Relaxed crystal structures

HgP (C2/m), relaxed in r2SCAN:
{"group": "C2/m", "cell": {"a": 6.516, "b": 7.303, "c": 4.554, "beta": 113.69}, "sites": [["Hg", "4e", 0.25, 0.25, 0], ["P", "4i", 0.1866, 0, 0.6116]]}

Na2P (C2/m), relaxed in r2SCAN:
{"group": "C2/m", "cell": {"a": 8.946, "b": 4.757, "c": 6.759, "beta": 112.67}, "sites": [["Na", "4i", 0.5983, 0, 0.8729], ["Na", "4i", 0.8087, 0, 0.3688], ["P", "4i", 0.0959, 0, 0.1756]]}
